Relaxed surfaces of PbCu2O2 (C2/c)

Miller indices refer to the conventional cell with roughly a = 8.2 Å, b = 8.3 Å, c = 6.0 Å, beta = 132.6°. A slab's termination, or an adsorbate's site, needn't be the most stable one. Unless it was free, the lattice is the bulk crystal's, which may come from another functional.

A (11-2) slab (32 Cu, 32 O and 16 Pb atoms), relaxed in r2SCAN+U:
80
Lattice="5.8433 0 0 -0.2304 19.6292 0 0 0 24.9504" pbc="T T F"
O 4.63 3.483 8.037
O 1.57 13.327 8.063
Pb 4.253 9.188 8.185
Cu 4.613 14.174 8.199
Pb 1.269 19.036 8.248
O 2.091 9.406 8.462
Cu 0.152 12.283 8.507
Cu 3.019 12.305 8.519
Cu 3.22 2.441 8.584
Cu 0.194 2.476 8.596
O 4.947 19.107 8.551
Pb 4.338 5.529 8.654
Cu 1.322 7.746 8.707
O 3.601 15.691 8.671
Cu 4.256 17.42 8.731
O 0.612 6.062 8.812
O 4.51 11.294 8.943
Pb 1.449 15.372 8.87
O 1.694 1.477 9.023
Cu 4.465 0.404 9.973
Cu 1.43 10.241 9.956
Pb 1.31 4.733 10.508
O 4.408 8.829 10.476
O 1.399 18.59 10.527
O 4.856 4.77 10.829
Cu 0.061 7.831 11.025
O 1.982 14.555 10.976
Cu 2.974 7.789 11.088
Pb 4.299 14.587 11.088
Cu 4.273 3.021 11.166
Cu -0.052 17.606 11.193
Cu 2.885 17.653 11.161
Cu 1.331 12.825 11.276
O 3.696 1.276 11.445
Pb 4.27 10.912 11.431
Pb 1.443 1.09 11.451
O 0.69 11.087 11.452
O 1.506 6.782 11.627
O 4.317 16.665 11.833
Cu 4.24 5.533 12.406
Cu 1.302 15.332 12.545
O 1.225 4.199 13.117
O 4.036 14.083 13.323
Pb 4.33 0.145 13.5
O 4.853 9.777 13.498
Pb 1.273 9.953 13.519
O 1.847 19.588 13.505
Cu 4.211 8.04 13.674
Cu 2.658 3.211 13.789
Cu 5.595 3.258 13.757
Cu 1.269 17.843 13.784
Pb 1.243 6.277 13.862
Cu 5.482 13.034 13.925
Cu 2.569 13.075 13.862
O 3.56 6.309 13.974
O 0.687 16.095 14.121
O 4.143 2.274 14.424
Pb 4.233 16.132 14.442
O 1.134 12.035 14.474
Cu 1.308 0.832 14.977
Cu 4.113 10.623 14.994
O 3.848 19.387 15.928
O 1.032 9.57 16.007
Pb 4.093 5.493 16.081
O 4.93 14.803 16.139
Cu 1.287 3.444 16.219
Cu 4.22 13.118 16.243
O 1.941 5.173 16.28
Pb 1.204 15.336 16.297
O 0.595 1.758 16.399
Cu 2.523 8.56 16.431
Cu 5.39 8.582 16.443
Cu 2.322 18.423 16.367
Cu 5.348 18.388 16.354
O 3.451 11.459 16.489
Pb 4.273 1.829 16.702
Cu 0.929 6.691 16.752
Pb 1.29 11.677 16.766
O 3.972 7.538 16.887
O 0.912 17.381 16.914

A (11-2) slab (16 Cu, 16 O and 8 Pb atoms), relaxed in r2SCAN+U with the first 18 atoms held:
40
Lattice="5.8433 0 0 2.8065 9.8146 0 0 0 24.1613" pbc="T T F"
O 4.267 8.85 10.632
Pb 1.393 4.712 10.827
O 4.987 4.646 10.987
Cu 4.327 2.917 11.159
Cu 2.809 7.824 11.159
Cu 5.73 7.824 11.159
O 3.668 1.187 11.331
Pb 1.418 1.121 11.491
O 7.194 6.798 11.686
Cu 4.29 5.525 12.475
O 1.385 4.252 13.264
Pb 4.355 0.114 13.459
O 2.105 0.048 13.619
Cu 2.849 3.226 13.791
Cu 5.77 3.226 13.791
Cu 4.252 8.133 13.791
O 3.592 6.403 13.964
Pb 7.186 6.337 14.124
O 4.451 3.47 8.004
Cu 1.608 4.261 7.987
Pb 4.217 9.108 8.306
O 7.881 9.225 8.423
Cu 3.03 2.423 8.454
Cu 5.881 2.418 8.47
O 6.505 5.807 8.562
Cu 7.168 7.54 8.623
O 1.544 1.44 8.9
Pb 4.354 5.483 8.883
Cu 4.376 0.304 9.865
O 4.304 2.216 14.341
Cu 1.369 0.917 15.102
O 6.996 9.582 15.834
O 2.003 5.197 16.01
Cu 1.368 3.492 16.179
Pb 4.143 5.537 16.153
Cu 2.662 8.604 16.27
Cu 5.49 8.598 16.305
O 0.649 1.835 16.517
Pb 4.32 1.841 16.681
O 4.061 7.584 16.83

A (11-1) slab (24 Cu, 24 O and 12 Pb atoms), relaxed in r2SCAN+U:
60
Lattice="6.0702 0 0 -0.3684 10.2013 0 0 0 29.0488" pbc="T T F"
Pb 4.082 9.391 7.682
Pb 1.25 4.495 7.816
O 2.039 6.52 8.128
O 5.855 0.77 8.195
Cu 0.691 7.722 8.624
Cu 1.381 0.047 8.816
O 5.086 8.274 9.35
O 2.788 10.094 9.438
Cu 2.95 1.765 9.533
O 2.46 3.553 9.472
Cu 4.216 4.052 9.566
O -0.133 4.695 9.629
Cu 5.124 6.408 9.726
Cu 5.856 1.677 9.807
Cu 2.667 6.826 9.83
Pb 4.057 9.488 11.263
O 0.173 2.358 11.514
Pb 1.161 4.358 11.469
O 3.069 7.474 11.528
Cu 1.29 1.045 12.185
Cu 4.138 6.125 12.196
Pb 0.986 7.91 12.637
Pb 4.182 2.73 12.74
O 5.21 4.75 12.804
O 2.049 9.901 12.764
O 2.156 7.222 14.442
Cu 2.66 0.293 14.524
Cu 5.695 0.293 14.524
O 5.406 2.123 14.528
Cu 2.476 5.394 14.524
Cu 5.511 5.394 14.524
Cu 3.889 7.94 14.484
O 5.616 8.665 14.521
Cu 1.063 2.848 14.565
O 2.796 3.566 14.606
O 5.811 6.038 16.245
O 2.903 0.887 16.285
Pb 0.77 8.058 16.309
Pb 3.966 2.877 16.411
Cu 0.814 4.663 16.853
Cu 3.662 9.742 16.864
O 1.883 3.314 17.52
O 4.779 8.43 17.535
Pb 3.791 6.43 17.58
Pb 0.894 1.3 17.785
Cu 2.285 3.962 19.219
Cu 5.166 9.111 19.241
Cu 5.897 4.38 19.323
O 5.084 6.092 19.42
Cu 0.736 6.736 19.483
Cu 2.002 9.023 19.516
O 2.164 0.694 19.611
O 2.491 7.235 19.577
O 5.936 2.514 19.699
Cu 3.939 0.539 20.233
Cu 4.26 3.066 20.425
O 2.912 4.268 20.921
O 5.167 10.018 20.854
Pb 3.701 6.293 21.232
Pb 0.87 1.397 21.366

A (001) slab (24 Cu, 24 O and 12 Pb atoms), relaxed in r2SCAN+U:
60
Lattice="8.2103 0 0 0 8.3167 0 0 0 27.6864" pbc="T T F"
Pb 0.49 0.556 7.089
O 7.879 2.632 7.38
O 2.527 8.122 7.481
Cu 0.547 3.857 8.355
Cu 3.96 0.272 8.477
Cu 6.532 2.023 8.504
Cu 2.182 6.582 8.454
O 1.675 4.992 9.282
O 5.497 0.727 9.393
Pb 3.276 3.377 9.366
O 0.375 0.452 9.517
Pb 6.859 7.236 9.543
O 4.773 4.93 9.744
Cu 1.946 0.059 10.473
Cu 0.045 2.041 10.487
Cu 6.267 4.213 10.55
Cu 4.07 6.409 10.603
O 7.766 3.584 11.449
O 3.453 7.919 11.512
Pb 1.092 5.211 11.613
Pb 5.086 1.143 11.735
O 2.644 3.508 11.655
O 6.645 7.722 11.775
Cu 1.997 2.005 12.579
Cu 4.101 4.085 12.682
Cu 6.113 6.19 12.701
Cu 8.169 8.301 12.685
O 1.439 0.565 13.638
O 5.598 4.66 13.624
Pb 3.009 7.279 13.835
Pb 7.246 3.121 13.852
O 0.605 4.723 14.049
O 4.657 0.502 14.063
Cu 4.142 2.031 14.986
Cu 2.086 4.143 15.001
Cu 6.154 8.243 15.005
Cu 0.047 6.163 15.107
O 3.61 3.564 15.912
Pb 5.169 5.301 15.952
O 7.611 7.667 16.031
Pb 0.952 1.053 16.073
O 6.802 3.761 16.174
O 2.488 7.742 16.238
Cu 3.987 0.055 17.136
Cu 6.184 2.25 17.084
Cu 0.098 4.217 17.214
Cu 1.999 6.199 17.2
O 5.482 0.772 17.943
Pb 3.395 3.078 18.143
O 1.67 4.61 18.17
O 4.758 4.885 18.293
Pb 6.979 7.535 18.321
O 0.37 0.834 18.405
Cu 8.072 2.424 19.233
Cu 6.295 4.43 19.209
Cu 3.722 6.181 19.182
Cu 1.497 8.016 19.332
O 7.727 3.964 20.206
O 2.376 6.791 20.306
Pb 1.554 4.714 20.597

A (021) slab (16 Cu, 16 O and 8 Pb atoms), relaxed in r2SCAN+U with the first 16 atoms held:
40
Lattice="6.0702 0 0 0.0045 8.2103 0 0 0 26.5516" pbc="T T F"
O 1.909 4.651 11.294
O 2.158 1.509 11.53
Cu 3.222 0.002 11.761
Cu 0.189 4.107 11.761
O 4.289 6.704 11.992
O 4.539 3.562 12.228
Cu 1.798 2.055 13.276
Cu 4.833 2.055 13.276
Pb 3.311 5.134 13.283
Pb 0.29 7.186 13.269
O 5.128 0.548 14.324
O 5.382 5.616 14.56
Cu 3.408 0.003 14.79
Cu 0.375 4.108 14.79
O 1.438 2.601 15.021
O 1.692 7.669 15.257
Pb 5.791 7.08 7.346
Cu 2.902 1.52 8.055
O 4.418 0.366 8.265
O 1.331 2.461 8.632
Cu 0.254 3.987 8.626
O 5.121 5.398 8.587
Cu 2.998 7.619 9.135
O 1.06 7.545 9.15
Pb 0.15 1.196 10.067
Pb 3.23 3.177 10.25
Cu 1.383 6.058 10.223
Cu 4.703 6.046 10.283
Pb 3.394 3.186 16.059
Cu 5.127 6.072 16.339
Cu 1.952 6.172 16.346
Pb 0.546 0.984 16.444
O 2.75 1.409 17.41
O 2.251 4.662 17.414
Cu 3.736 8.071 17.606
Cu 0.529 4.197 17.997
O 4.752 6.615 18.048
Cu 4.041 2.28 18.471
O 5.087 3.703 18.932
Pb 3.582 5.267 19.297
